Relaxed structures from a DFT study of perovskite SrTiO3 with 1 Al for Ti and 1 Nb for Ti in 8 formula units; lowest arrangement found, stress-free

They can include metastable forms, forms that only their symmetry keeps from distorting, and reference structures, such as a clean host or a free molecule. Many lattices were held, and may come from another functional. Learned potentials proposed many of the starting structures, and made any amorphous part.

A crystal, started in the perovskite structure (AlNbSr8Ti6O24), loosely relaxed in PBEsol with the lattice free:
{"group": "R3", "cell": {"a": 11.01, "c": 13.451}, "sites": [["Al", "3a", 0, 0, 0.7498], ["Nb", "3a", 0, 0, 0.25], ["O", "9b", 0.0053, 0.2382, 0.492], ["O", "9b", 0.0075, 0.2681, 0.9922], ["O", "9b", 0.0575, 0.166, 0.164], ["O", "9b", 0.074, 0.6745, 0.1718], ["O", "9b", 0.0795, 0.9136, 0.6664], ["O", "9b", 0.0998, 0.6722, 0.672], ["O", "9b", 0.1661, 0.0794, 0.8322], ["O", "9b", 0.1667, 0.1087, 0.3323], ["Sr", "3a", 0, 0, 0.5072], ["Sr", "3a", 0, 0, 0.994], ["Sr", "9b", 0.0134, 0.5075, 0.4985], ["Sr", "9b", 0.1733, 0.8267, 0.3364], ["Ti", "9b", 0.1669, 0.335, 0.5849], ["Ti", "9b", 0.1671, 0.3344, 0.085]]}

A crystal, started in the perovskite structure (AlNbSr8Ti6O24), loosely relaxed in PBEsol with the lattice free:
{"group": "C2", "cell": {"a": 11.043, "b": 11.022, "c": 7.742, "beta": 90.02}, "sites": [["Al", "2b", 0, 0.7493, 0.5], ["Nb", "2b", 0, 0.2494, 0.5], ["O", "4c", 0.0048, 0.7498, 0.7486], ["O", "4c", 0.0305, 0.2535, 0.7504], ["O", "4c", 0.1232, 0.1275, 0.0294], ["O", "4c", 0.124, 0.125, 0.4687], ["O", "4c", 0.1247, 0.8762, 0.005], ["O", "4c", 0.125, 0.376, 0.4687], ["O", "4c", 0.125, 0.3778, 0.0302], ["O", "4c", 0.1251, 0.8748, 0.495], ["O", "4c", 0.1254, 0.6249, 0.4948], ["O", "4c", 0.1259, 0.6262, 0.0057], ["O", "4c", 0.2312, 0.0133, 0.7499], ["O", "4c", 0.2342, 0.4896, 0.7504], ["Sr", "4c", 0.0006, 0.5066, 0.7497], ["Sr", "4c", 0.0007, 0.99, 0.2497], ["Sr", "4c", 0.2383, 0.7486, 0.2508], ["Sr", "4c", 0.2402, 0.7476, 0.7501], ["Ti", "2a", 0, 0.2427, 0], ["Ti", "2a", 0, 0.7483, 0], ["Ti", "4c", 0.2469, 0.4952, 0.0012], ["Ti", "4c", 0.25, 0.4991, 0.4991]]}

A crystal, started in the perovskite structure (AlNbSr8Ti6O24), relaxed in PBEsol with the lattice free:
{"group": "Pm", "cell": {"a": 7.765, "b": 7.807, "c": 7.766, "beta": 90.02}, "sites": [["Al", "1a", 0.2455, 0, 0.2527], ["Nb", "1b", 0.2453, 0.5, 0.2524], ["O", "1a", 0.2371, 0, 0.0032], ["O", "1a", 0.2549, 0, 0.5015], ["O", "1a", 0.4951, 0, 0.2433], ["O", "1a", 0.4976, 0, 0.7616], ["O", "1a", 0.7367, 0, 0.5021], ["O", "1a", 0.7553, 0, 0.0006], ["O", "1a", 0.996, 0, 0.7429], ["O", "1a", 0.9968, 0, 0.2611], ["O", "1b", 0.2087, 0.5, 0.5024], ["O", "1b", 0.288, 0.5, 0.0008], ["O", "1b", 0.4979, 0.5, 0.2897], ["O", "1b", 0.4986, 0.5, 0.7123], ["O", "1b", 0.7103, 0.5, 0.9992], ["O", "1b", 0.786, 0.5, 0.4981], ["O", "1b", 0.9961, 0.5, 0.2102], ["O", "1b", 0, 0.5, 0.7878], ["O", "2c", 0.2462, 0.2475, 0.2518], ["O", "2c", 0.2484, 0.2516, 0.7522], ["O", "2c", 0.7466, 0.2516, 0.2499], ["O", "2c", 0.7481, 0.2499, 0.7497], ["Sr", "2c", 0.4944, 0.2395, 0.5042], ["Sr", "2c", 0.4957, 0.2394, 0.0039], ["Sr", "2c", 0.9937, 0.2394, 0.0026], ["Sr", "2c", 0.9945, 0.2393, 0.5042], ["Ti", "1a", 0.245, 0, 0.7531], ["Ti", "1a", 0.7448, 0, 0.7533], ["Ti", "1a", 0.7457, 0, 0.2537], ["Ti", "1b", 0.239, 0.5, 0.7546], ["Ti", "1b", 0.7371, 0.5, 0.7582], ["Ti", "1b", 0.7468, 0.5, 0.2598]]}

A crystal, started in the perovskite structure (AlNbSr8Ti6O24), relaxed in r2SCAN+rVV10 with the lattice free:
{"group": "Pm", "cell": {"a": 7.778, "b": 7.812, "c": 7.778, "beta": 90.02}, "sites": [["Al", "1a", 0.2456, 0, 0.2526], ["Nb", "1b", 0.2455, 0.5, 0.2524], ["O", "1a", 0.2396, 0, 0.0036], ["O", "1a", 0.2524, 0, 0.5011], ["O", "1a", 0.4946, 0, 0.2458], ["O", "1a", 0.4974, 0, 0.759], ["O", "1a", 0.7393, 0, 0.5023], ["O", "1a", 0.7527, 0, 0.0008], ["O", "1a", 0.9959, 0, 0.7456], ["O", "1a", 0.9972, 0, 0.2586], ["O", "1b", 0.2126, 0.5, 0.5025], ["O", "1b", 0.2835, 0.5, 0.0008], ["O", "1b", 0.4977, 0.5, 0.2858], ["O", "1b", 0.4982, 0.5, 0.7167], ["O", "1b", 0.7141, 0.5, 0.9998], ["O", "1b", 0.7816, 0.5, 0.4984], ["O", "1b", 0.9959, 0.5, 0.2148], ["O", "1b", 0.9996, 0.5, 0.7841], ["O", "2c", 0.2461, 0.2473, 0.252], ["O", "2c", 0.2478, 0.2515, 0.7523], ["O", "2c", 0.7463, 0.2515, 0.2504], ["O", "2c", 0.7476, 0.2498, 0.7503], ["Sr", "2c", 0.4947, 0.2398, 0.5037], ["Sr", "2c", 0.4958, 0.2397, 0.0036], ["Sr", "2c", 0.9942, 0.2397, 0.0025], ["Sr", "2c", 0.9949, 0.2396, 0.5038], ["Ti", "1a", 0.2452, 0, 0.753], ["Ti", "1a", 0.7451, 0, 0.753], ["Ti", "1a", 0.7458, 0, 0.2533], ["Ti", "1b", 0.2399, 0.5, 0.7541], ["Ti", "1b", 0.7384, 0.5, 0.7576], ["Ti", "1b", 0.7467, 0.5, 0.2589]]}

A crystal, started in the perovskite structure (AlNbSr8Ti6O24), relaxed in LDA with the lattice free:
{"group": "Pm", "cell": {"a": 7.687, "b": 7.747, "c": 7.687, "beta": 90.01}, "sites": [["Al", "1a", 0.2457, 0, 0.2525], ["Nb", "1b", 0.2457, 0.5, 0.2522], ["O", "1a", 0.2357, 0, 0.0035], ["O", "1a", 0.2561, 0, 0.5013], ["O", "1a", 0.4948, 0, 0.2422], ["O", "1a", 0.4971, 0, 0.763], ["O", "1a", 0.7353, 0, 0.5026], ["O", "1a", 0.7565, 0, 0.0011], ["O", "1a", 0.9956, 0, 0.7417], ["O", "1a", 0.997, 0, 0.2625], ["O", "1b", 0.2044, 0.5, 0.5031], ["O", "1b", 0.2905, 0.5, 0.0007], ["O", "1b", 0.4971, 0.5, 0.7107], ["O", "1b", 0.4978, 0.5, 0.2939], ["O", "1b", 0.707, 0.5, 0.001], ["O", "1b", 0.7876, 0.5, 0.4998], ["O", "1b", 0.9953, 0.5, 0.2078], ["O", "1b", 0.9983, 0.5, 0.7912], ["O", "2c", 0.246, 0.2471, 0.252], ["O", "2c", 0.2474, 0.2516, 0.7523], ["O", "2c", 0.7463, 0.2516, 0.2509], ["O", "2c", 0.7472, 0.2499, 0.7508], ["Sr", "2c", 0.4954, 0.2393, 0.5038], ["Sr", "2c", 0.4965, 0.2392, 0.0029], ["Sr", "2c", 0.9944, 0.2392, 0.0019], ["Sr", "2c", 0.9947, 0.2392, 0.5037], ["Ti", "1a", 0.2456, 0, 0.7528], ["Ti", "1a", 0.7455, 0, 0.7526], ["Ti", "1a", 0.7458, 0, 0.2529], ["Ti", "1b", 0.2418, 0.5, 0.7536], ["Ti", "1b", 0.7406, 0.5, 0.7558], ["Ti", "1b", 0.7467, 0.5, 0.2568]]}
